Relaxed surfaces of SnZrO4 (P2/c)

Miller indices refer to the conventional cell with roughly a = 4.8 Å, b = 5.8 Å, c = 5.3 Å, beta = 90.5°. A slab's termination, or an adsorbate's site, needn't be the most stable one. Unless it was free, the lattice is the bulk crystal's, which may come from another functional.

A (111) slab (48 O, 12 Sn and 12 Zr atoms), relaxed in r2SCAN with the first 24 atoms held:
72
Lattice="7.2668 0 0 3.3757 6.7262 0 0 0 32.5025" pbc="T T F"
O 4.077 2.492 13.496
O 1.244 2.266 13.865
O 6.229 0.23 14.034
Sn 0.973 0.362 14.507
Zr 2.661 3.777 14.539
O 6.359 6.607 14.603
O 4.283 5.006 14.901
Zr 4.606 1.109 14.965
Sn 6.294 4.524 14.997
O 8.305 4.657 15.47
O 6.023 2.621 15.639
O 3.19 2.394 16.008
O 0.701 0.653 16.495
O 5.135 0.426 16.864
O 6.229 5.116 17.032
Zr 6.552 1.938 17.537
Sn 8.24 5.249 17.505
O 2.984 4.767 17.602
O 8.174 3.166 17.899
Sn 2.918 2.685 17.996
Zr 4.606 5.996 17.964
O 4.929 2.817 18.468
O 2.647 0.781 18.637
O 7.081 0.555 19.006
O 3.536 6.119 7.561
O 5.782 3.909 7.92
O 8.017 5.872 7.858
O 2.451 3.483 8.419
Zr 6.013 0.404 8.523
Sn 7.667 4.046 8.505
O 7.653 1.94 8.654
Zr 4.19 4.715 8.751
Sn 2.327 1.535 9.116
O 4.351 1.61 9.373
O 5.508 6.321 9.596
O 9.934 6.011 10.049
O 7.452 4.301 10.5
O 4.63 4.095 10.815
O 2.311 2.115 11.062
Sn 4.358 2.207 11.471
Zr 5.984 5.591 11.491
O 6.363 1.711 11.572
O 4.255 0.125 11.857
Zr 7.943 2.98 12.011
Sn 9.648 6.364 12.008
O 4.405 6.493 12.468
O 9.376 4.47 12.661
O 6.539 4.245 13.007
O 7.994 5.529 19.495
O 5.158 5.303 19.841
O 2.862 3.28 20.034
Zr 3.215 0.067 20.491
Sn 4.886 3.409 20.495
O 6.903 2.922 20.645
O 4.795 1.336 20.93
Sn 6.8 0.84 21.032
Zr 8.55 4.182 21.012
O 1.58 0.932 21.44
O 9.904 5.678 21.688
O 7.081 5.472 22.003
O 4.6 3.762 22.454
O 1.759 3.452 22.906
O 6.807 1.437 23.129
Sn 1.564 1.512 23.387
O 3.505 1.107 23.849
Zr 3.077 5.058 23.752
Zr 5.145 2.643 23.98
Sn 6.867 5.727 23.998
O 4.816 6.29 24.084
O 6.516 3.901 24.645
O 8.751 5.864 24.582
O 3.731 3.655 24.942
